Relaxed structures from a DFT study of W(CO)6 adsorbed on bare anatase TiO2(101)

They can include metastable forms and reference structures, such as a clean host or a free molecule. Learned potentials proposed many of the starting structures, and made any amorphous part.

A slab (C6O102Ti48W), relaxed in r2SCAN+rVV10 with the first 36 atoms held:
157
Lattice="11.3252 0 0 0 10.2475 0 0 0 34" pbc="T T F"
O 3.773 1.525 5
O 7.548 1.525 5
O 11.323 1.525 5
O 1.885 6.649 5
O 5.661 6.649 5
O 9.436 6.649 5
O 1.886 3.627 5.66
O 5.661 3.627 5.66
O 9.436 3.627 5.66
O 3.773 8.751 5.66
O 7.548 8.751 5.66
O 11.323 8.751 5.66
Ti 3.774 3.12 5.878
Ti 7.549 3.12 5.878
Ti 11.324 3.12 5.878
Ti 1.886 8.243 5.878
Ti 5.661 8.243 5.878
Ti 9.436 8.243 5.878
Ti 3.773 0.345 6.408
Ti 7.548 0.345 6.408
Ti 11.323 0.345 6.408
O 3.773 5.083 6.402
O 7.548 5.083 6.402
O 11.323 5.083 6.402
Ti 1.885 5.469 6.408
Ti 5.66 5.469 6.408
Ti 9.435 5.469 6.408
O 1.886 10.207 6.402
O 5.661 10.207 6.402
O 9.436 10.207 6.402
O 3.773 2.171 7.378
O 7.549 2.171 7.378
O 11.324 2.171 7.378
O 1.886 7.295 7.378
O 5.661 7.295 7.378
O 9.436 7.295 7.378
O 5.661 5.041 8.449
O 1.885 5.04 8.452
O 9.436 5.04 8.452
O 3.773 10.164 8.451
O 7.549 10.164 8.451
O 11.323 10.163 8.454
Ti 3.773 1.669 9.321
Ti 7.548 1.669 9.321
Ti 11.323 1.666 9.322
Ti 1.885 6.791 9.321
Ti 5.661 6.795 9.321
Ti 9.437 6.791 9.32
O 1.885 2.068 9.372
O 5.661 2.07 9.37
O 9.436 2.068 9.372
O 3.772 7.193 9.37
O 7.549 7.193 9.37
O 11.323 7.193 9.371
O 3.773 3.565 9.942
O 7.549 3.565 9.942
O 11.323 3.564 9.942
O 1.885 8.688 9.945
O 5.661 8.689 9.943
O 9.437 8.688 9.945
Ti 1.885 3.948 9.994
Ti 9.437 3.948 9.994
Ti 5.661 3.951 9.988
Ti 3.772 9.074 9.99
Ti 7.549 9.074 9.99
Ti 11.323 9.074 9.997
O 3.773 0.608 10.844
O 7.549 0.609 10.844
O 11.323 0.607 10.848
O 1.883 5.732 10.845
O 5.661 5.734 10.841
O 9.438 5.732 10.845
O 1.882 3.525 11.962
O 5.661 3.531 11.955
O 9.439 3.525 11.962
O 11.323 8.647 11.97
O 3.771 8.651 11.959
O 7.55 8.651 11.959
Ti 3.772 0.188 12.811
Ti 7.549 0.188 12.811
Ti 11.323 0.182 12.818
Ti 1.884 5.31 12.809
Ti 5.66 5.315 12.81
Ti 9.437 5.31 12.809
O 1.885 0.572 12.863
O 5.66 0.574 12.859
O 9.436 0.572 12.863
O 3.772 5.7 12.856
O 7.549 5.7 12.856
O 11.323 5.696 12.868
O 3.773 2.068 13.431
O 7.548 2.068 13.432
O 11.323 2.064 13.444
O 1.884 7.189 13.445
O 5.66 7.193 13.435
O 9.437 7.189 13.445
Ti 1.885 2.464 13.492
Ti 5.66 2.47 13.476
Ti 9.436 2.464 13.492
Ti 3.771 7.592 13.482
Ti 7.55 7.592 13.482
Ti 11.323 7.591 13.502
O 1.89 4.222 14.349
O 5.66 4.229 14.345
O 9.43 4.222 14.348
O 3.772 9.347 14.349
O 7.549 9.347 14.349
O 11.323 9.345 14.36
O 1.89 1.97 15.44
O 5.66 1.986 15.418
O 9.431 1.97 15.44
O 3.776 7.1 15.431
O 7.544 7.1 15.43
O 11.323 7.099 15.457
Ti 1.884 3.816 16.376
Ti 5.66 3.81 16.387
Ti 9.436 3.815 16.376
O 3.775 4.202 16.382
O 7.546 4.202 16.381
O 11.323 4.209 16.37
Ti 3.772 8.931 16.389
Ti 7.548 8.931 16.388
Ti 11.323 8.934 16.405
O 1.885 9.326 16.394
O 5.66 9.313 16.385
O 9.436 9.326 16.394
Ti 5.66 1.031 16.91
Ti 3.774 6.155 16.931
Ti 7.546 6.156 16.931
Ti 1.894 1.03 16.955
Ti 9.427 1.029 16.955
Ti 11.323 6.154 16.967
O 3.784 0.534 17.123
O 7.537 0.534 17.122
O 11.323 0.537 17.152
O 5.66 5.647 17.164
O 1.89 5.651 17.157
O 9.43 5.651 17.157
O 5.66 2.629 17.796
O 1.879 2.659 17.802
O 9.441 2.659 17.802
O 3.771 7.758 17.804
O 7.549 7.758 17.803
O 11.323 7.767 17.827
O 1.997 0.292 19.418
O 9.326 0.285 19.41
O 11.316 4.511 19.403
C 11.315 3.543 20.01
C 1.333 0.909 20.126
C 9.989 0.901 20.122
W 11.319 1.909 21.269
C 9.803 2.826 22.322
C 1.49 2.856 22.323
C 0.006 0.402 22.656
O 8.941 3.313 22.889
O 2.338 3.367 22.889
O 0.014 9.824 23.444

A slab (C6O102Ti48W), relaxed in r2SCAN+rVV10 with the first 36 atoms held:
157
Lattice="11.3252 0 0 0 10.2475 0 0 0 34" pbc="T T F"
O 3.773 1.525 5
O 7.548 1.525 5
O 11.323 1.525 5
O 1.885 6.649 5
O 5.661 6.649 5
O 9.436 6.649 5
O 1.886 3.627 5.66
O 5.661 3.627 5.66
O 9.436 3.627 5.66
O 3.773 8.751 5.66
O 7.548 8.751 5.66
O 11.323 8.751 5.66
Ti 3.774 3.12 5.878
Ti 7.549 3.12 5.878
Ti 11.324 3.12 5.878
Ti 1.886 8.243 5.878
Ti 5.661 8.243 5.878
Ti 9.436 8.243 5.878
Ti 3.773 0.345 6.408
Ti 7.548 0.345 6.408
Ti 11.323 0.345 6.408
O 3.773 5.083 6.402
O 7.548 5.083 6.402
O 11.323 5.083 6.402
Ti 1.885 5.469 6.408
Ti 5.66 5.469 6.408
Ti 9.435 5.469 6.408
O 1.886 10.207 6.402
O 5.661 10.207 6.402
O 9.436 10.207 6.402
O 3.773 2.171 7.378
O 7.549 2.171 7.378
O 11.324 2.171 7.378
O 1.886 7.295 7.378
O 5.661 7.295 7.378
O 9.436 7.295 7.378
O 7.548 10.164 8.449
O 1.886 5.039 8.454
O 5.66 5.04 8.45
O 9.436 5.04 8.45
O 3.773 10.163 8.452
O 11.324 10.163 8.452
Ti -0.001 1.667 9.32
Ti 3.772 1.667 9.32
Ti 7.548 1.671 9.32
Ti 1.886 6.789 9.322
Ti 5.661 6.793 9.321
Ti 9.436 6.793 9.321
O 1.886 2.068 9.372
O 5.66 2.069 9.37
O 9.437 2.069 9.37
O 3.773 7.191 9.371
O 7.548 7.193 9.37
O 11.324 7.191 9.371
O -0.001 3.564 9.944
O 3.773 3.564 9.944
O 7.548 3.565 9.943
O 1.886 8.687 9.942
O 5.66 8.688 9.942
O 9.436 8.688 9.942
Ti 1.885 3.949 9.997
Ti 5.659 3.95 9.989
Ti 9.437 3.95 9.99
Ti 0 9.072 9.993
Ti 3.773 9.072 9.993
Ti 7.549 9.075 9.988
O 0.001 0.607 10.845
O 3.771 0.607 10.845
O 7.549 0.61 10.841
O 1.886 5.73 10.848
O 5.66 5.731 10.843
O 9.437 5.731 10.843
O 1.886 3.523 11.969
O 5.659 3.526 11.958
O 9.438 3.526 11.958
O 0.002 8.648 11.962
O 3.77 8.648 11.962
O 7.548 8.654 11.955
Ti -0.001 0.185 12.809
Ti 3.771 0.185 12.809
Ti 7.548 0.191 12.809
Ti 1.887 5.305 12.818
Ti 5.661 5.31 12.811
Ti 9.437 5.31 12.811
O 1.886 0.571 12.867
O 5.66 0.575 12.856
O 9.438 0.575 12.856
O -0.001 5.694 12.863
O 3.773 5.694 12.863
O 7.548 5.697 12.858
O 0 2.064 13.444
O 3.772 2.064 13.444
O 7.548 2.068 13.434
O 1.886 7.187 13.444
O 5.661 7.191 13.431
O 9.436 7.191 13.431
Ti 1.885 2.466 13.501
Ti 5.659 2.467 13.482
Ti 9.437 2.467 13.482
Ti 0 7.587 13.491
Ti 3.773 7.587 13.491
Ti 7.549 7.593 13.475
O 5.66 4.222 14.348
O 9.437 4.222 14.348
O 3.778 9.344 14.349
O 11.319 9.344 14.349
O 7.549 9.351 14.345
O 1.886 4.22 14.359
O 5.664 1.975 15.43
O 9.433 1.975 15.43
O 3.777 7.093 15.439
O 7.548 7.109 15.417
O 11.32 7.093 15.439
O 1.886 1.972 15.456
Ti 1.886 3.808 16.405
Ti 5.661 3.805 16.388
Ti 9.437 3.805 16.388
O 3.773 4.201 16.392
O 7.548 4.188 16.384
O 11.324 4.201 16.392
Ti -0.001 8.937 16.377
Ti 3.772 8.937 16.377
Ti 7.548 8.932 16.387
O 1.886 9.331 16.37
O 5.663 9.324 16.381
O 9.434 9.324 16.381
Ti 5.662 1.03 16.931
Ti 9.435 1.03 16.931
Ti 7.549 6.153 16.909
Ti 1.886 1.028 16.965
Ti 3.782 6.15 16.954
Ti 11.315 6.15 16.954
O 5.672 5.656 17.12
O 9.425 5.656 17.12
O 3.778 0.525 17.157
O 7.549 0.522 17.163
O 11.319 0.525 17.157
O 1.886 5.658 17.152
O 1.886 2.641 17.825
O 5.659 2.632 17.803
O 9.438 2.632 17.803
O 0.004 7.78 17.802
O 3.768 7.78 17.802
O 7.548 7.75 17.795
O 3.888 5.404 19.407
O 11.209 5.404 19.407
O 1.886 9.618 19.408
C 1.886 8.649 20.012
C 0.55 6.016 20.118
C 3.222 6.016 20.118
W 1.886 7.012 21.267
C 0.382 7.943 22.325
C 3.39 7.943 22.325
C 1.886 5.489 22.638
O 4.244 8.443 22.892
O 10.853 8.443 22.892
O 1.886 4.65 23.412

A slab (C6O102Ti48W), relaxed in r2SCAN+rVV10 with the first 36 atoms held:
157
Lattice="11.3252 0 0 0 10.2475 0 0 0 34" pbc="T T F"
O 3.773 1.525 5
O 7.548 1.525 5
O 11.323 1.525 5
O 1.885 6.649 5
O 5.661 6.649 5
O 9.436 6.649 5
O 1.886 3.627 5.66
O 5.661 3.627 5.66
O 9.436 3.627 5.66
O 3.773 8.751 5.66
O 7.548 8.751 5.66
O 11.323 8.751 5.66
Ti 3.774 3.12 5.878
Ti 7.549 3.12 5.878
Ti 11.324 3.12 5.878
Ti 1.886 8.243 5.878
Ti 5.661 8.243 5.878
Ti 9.436 8.243 5.878
Ti 3.773 0.345 6.408
Ti 7.548 0.345 6.408
Ti 11.323 0.345 6.408
O 3.773 5.083 6.402
O 7.548 5.083 6.402
O 11.323 5.083 6.402
Ti 1.885 5.469 6.408
Ti 5.66 5.469 6.408
Ti 9.435 5.469 6.408
O 1.886 10.207 6.402
O 5.661 10.207 6.402
O 9.436 10.207 6.402
O 3.773 2.171 7.378
O 7.549 2.171 7.378
O 11.324 2.171 7.378
O 1.886 7.295 7.378
O 5.661 7.295 7.378
O 9.436 7.295 7.378
O 3.774 10.166 8.449
O 7.548 10.166 8.449
O 11.323 10.166 8.45
O 1.885 5.037 8.455
O 5.661 5.039 8.451
O 9.436 5.037 8.455
Ti 3.773 1.671 9.32
Ti 7.549 1.671 9.32
Ti 11.323 1.671 9.319
Ti 1.886 6.787 9.322
Ti 5.661 6.792 9.322
Ti 9.436 6.787 9.322
O 1.885 2.071 9.372
O 5.661 2.071 9.371
O 9.436 2.071 9.372
O 3.773 7.191 9.371
O 7.549 7.191 9.371
O 11.324 7.189 9.372
O 3.773 3.565 9.949
O 7.549 3.565 9.949
O 1.886 8.688 9.936
O 5.661 8.689 9.938
O 9.436 8.688 9.936
O 11.323 3.564 9.951
Ti 1.885 3.95 10.001
Ti 9.436 3.95 10.001
Ti 5.661 3.952 9.992
Ti 3.772 9.073 9.986
Ti 7.55 9.073 9.986
Ti 11.324 9.07 9.986
O 3.771 0.61 10.842
O 7.551 0.61 10.842
O 11.324 0.61 10.843
O 1.887 5.729 10.848
O 5.661 5.733 10.844
O 9.435 5.729 10.848
O 11.323 8.651 11.948
O 1.884 3.522 11.976
O 5.661 3.529 11.963
O 9.438 3.522 11.976
O 3.771 8.653 11.952
O 7.551 8.653 11.952
Ti 3.772 0.193 12.805
Ti 7.55 0.193 12.805
Ti 11.323 0.194 12.798
Ti 1.887 5.301 12.82
Ti 5.661 5.311 12.816
Ti 9.435 5.301 12.82
O 1.885 0.577 12.866
O 5.661 0.583 12.853
O 9.436 0.577 12.866
O 3.773 5.693 12.861
O 7.549 5.693 12.861
O 11.324 5.691 12.859
O 3.772 2.067 13.447
O 7.55 2.067 13.447
O 1.886 7.191 13.427
O 5.661 7.193 13.424
O 9.435 7.191 13.427
O 11.323 2.063 13.458
Ti 1.886 2.467 13.515
Ti 5.661 2.47 13.486
Ti 9.436 2.467 13.515
Ti 3.772 7.592 13.472
Ti 7.55 7.592 13.472
Ti 11.324 7.584 13.467
O 3.781 9.345 14.339
O 7.541 9.345 14.339
O 11.323 9.341 14.332
O 1.885 4.226 14.366
O 5.661 4.231 14.356
O 9.437 4.226 14.366
O 5.661 1.989 15.426
O 3.775 7.098 15.422
O 7.547 7.098 15.422
O 11.323 7.089 15.415
O 1.887 1.979 15.467
O 9.434 1.979 15.467
Ti 11.323 8.958 16.338
Ti 1.883 3.803 16.415
Ti 5.661 3.812 16.399
Ti 9.439 3.803 16.415
O 3.771 4.2 16.406
O 7.55 4.2 16.406
O 11.323 4.205 16.409
Ti 3.771 8.936 16.371
Ti 7.55 8.936 16.371
O 1.889 9.335 16.351
O 5.661 9.313 16.375
O 9.433 9.335 16.351
Ti 5.661 1.03 16.915
Ti 3.77 6.161 16.926
Ti 7.551 6.161 16.926
Ti 11.323 6.17 16.931
Ti 1.895 1.024 16.982
Ti 9.427 1.024 16.982
O 3.787 0.529 17.125
O 7.535 0.529 17.125
O 11.324 0.524 17.145
O 1.884 5.662 17.161
O 5.661 5.657 17.157
O 9.438 5.662 17.161
O 1.884 2.642 17.834
O 5.661 2.627 17.802
O 9.437 2.642 17.834
O 3.756 7.765 17.796
O 7.565 7.765 17.796
O 11.324 7.801 17.772
O 1.99 10.135 19.246
O 9.331 10.136 19.245
O 11.324 5.977 19.984
C 1.33 9.618 20.031
C 9.992 9.618 20.03
C 11.324 7.019 20.454
W 11.323 8.863 21.361
C 11.323 0.416 22.339
C 1.496 8.212 22.616
C 9.825 8.211 22.616
O 11.323 1.417 22.887
O 2.345 7.869 23.297
O 8.976 7.868 23.295

A slab (C6O102Ti48W), relaxed in r2SCAN+rVV10 with the first 36 atoms held:
157
Lattice="11.3252 0 0 0 10.2475 0 0 0 34" pbc="T T F"
O 3.773 1.525 5
O 7.548 1.525 5
O 11.323 1.525 5
O 1.885 6.649 5
O 5.661 6.649 5
O 9.436 6.649 5
O 1.886 3.627 5.66
O 5.661 3.627 5.66
O 9.436 3.627 5.66
O 3.773 8.751 5.66
O 7.548 8.751 5.66
O 11.323 8.751 5.66
Ti 3.774 3.12 5.878
Ti 7.549 3.12 5.878
Ti 11.324 3.12 5.878
Ti 1.886 8.243 5.878
Ti 5.661 8.243 5.878
Ti 9.436 8.243 5.878
Ti 3.773 0.345 6.408
Ti 7.548 0.345 6.408
Ti 11.323 0.345 6.408
O 3.773 5.083 6.402
O 7.548 5.083 6.402
O 11.323 5.083 6.402
Ti 1.885 5.469 6.408
Ti 5.66 5.469 6.408
Ti 9.435 5.469 6.408
O 1.886 10.207 6.402
O 5.661 10.207 6.402
O 9.436 10.207 6.402
O 3.773 2.171 7.378
O 7.549 2.171 7.378
O 11.324 2.171 7.378
O 1.886 7.295 7.378
O 5.661 7.295 7.378
O 9.436 7.295 7.378
O 9.436 5.041 8.448
O 0 10.165 8.45
O 7.546 10.165 8.45
O 1.886 5.04 8.457
O 5.66 5.039 8.457
O 3.773 10.161 8.46
Ti 3.773 1.666 9.306
Ti 7.548 1.673 9.319
Ti 11.324 1.673 9.319
Ti 1.884 6.787 9.319
Ti 5.662 6.787 9.319
Ti 9.436 6.796 9.319
O 1.889 2.07 9.373
O 5.658 2.07 9.372
O 9.436 2.073 9.367
O 0 7.194 9.37
O 3.773 7.193 9.373
O 7.547 7.194 9.37
O 0 3.566 9.945
O 3.773 3.564 9.945
O 7.546 3.566 9.946
O 1.887 8.688 9.946
O 5.659 8.688 9.946
O 9.436 8.69 9.943
Ti 1.889 3.946 10.01
Ti 5.658 3.946 10.01
Ti 9.436 3.952 9.99
Ti 0.001 9.075 9.991
Ti 3.773 9.058 10.012
Ti 7.546 9.075 9.991
O -0.001 0.615 10.84
O 3.773 0.612 10.847
O 7.547 0.615 10.84
O 1.894 5.736 10.85
O 5.653 5.736 10.85
O 9.436 5.737 10.837
O 1.893 3.531 11.975
O 5.653 3.531 11.975
O 9.436 3.539 11.954
O 0.009 8.664 11.955
O 3.773 8.655 11.994
O 7.538 8.664 11.955
Ti 3.773 0.214 12.763
Ti 7.548 0.208 12.804
Ti 11.324 0.208 12.804
Ti 1.878 5.315 12.809
Ti 5.668 5.315 12.809
Ti 9.436 5.327 12.806
O 1.889 0.592 12.861
O 5.657 0.592 12.861
O 9.436 0.592 12.852
O 0.002 5.712 12.855
O 3.773 5.717 12.888
O 7.545 5.712 12.855
O 7.548 2.082 13.437
O 11.324 2.082 13.437
O 9.436 7.21 13.403
O 3.773 2.076 13.469
Ti 1.887 2.47 13.53
Ti 5.659 2.47 13.531
Ti 9.436 2.486 13.484
O 1.885 7.198 13.465
O 5.661 7.198 13.465
Ti 3.773 7.566 13.549
Ti 7.548 7.608 13.481
Ti 11.323 7.608 13.481
O 9.436 4.249 14.339
O 0 9.369 14.338
O 7.547 9.369 14.338
O 1.883 4.242 14.351
O 5.663 4.242 14.351
O 3.773 9.401 14.358
O 9.436 2.013 15.424
O 7.597 7.136 15.422
O 11.274 7.136 15.422
O 1.854 2.004 15.477
O 5.692 2.004 15.477
O 3.773 7.194 15.52
Ti 3.773 9.079 16.235
Ti 1.837 3.832 16.372
Ti 5.709 3.832 16.372
Ti 9.435 3.827 16.394
O 3.773 4.248 16.378
O 7.564 4.227 16.368
O 11.307 4.226 16.368
Ti 0.003 8.976 16.373
Ti 7.543 8.976 16.373
O 9.436 9.347 16.375
O 1.885 9.381 16.366
O 5.661 9.382 16.366
Ti 9.436 1.057 16.923
Ti 7.565 6.2 16.928
Ti 11.306 6.2 16.928
Ti 1.865 1.08 17.048
Ti 5.681 1.08 17.048
Ti 3.773 6.039 16.986
O 3.773 0.611 17.09
O 7.569 0.565 17.127
O 11.302 0.565 17.127
O 1.855 5.7 17.075
O 5.691 5.7 17.075
O 9.435 5.675 17.176
O 1.869 2.73 17.822
O 5.676 2.73 17.821
O 9.436 2.662 17.799
O 0.028 7.802 17.793
O 7.518 7.802 17.793
O 3.773 7.981 17.875
O 3.772 6.17 19.004
C 3.773 7.44 19.11
O 1.812 0.254 19.202
O 5.736 0.256 19.201
C 2.472 9.843 19.903
C 5.077 9.843 19.902
W 3.775 8.7 20.871
C 5.28 7.448 21.556
C 2.269 7.452 21.563
O 1.417 6.761 21.87
O 6.132 6.753 21.857
C 3.78 9.834 22.575
O 3.784 0.224 23.526
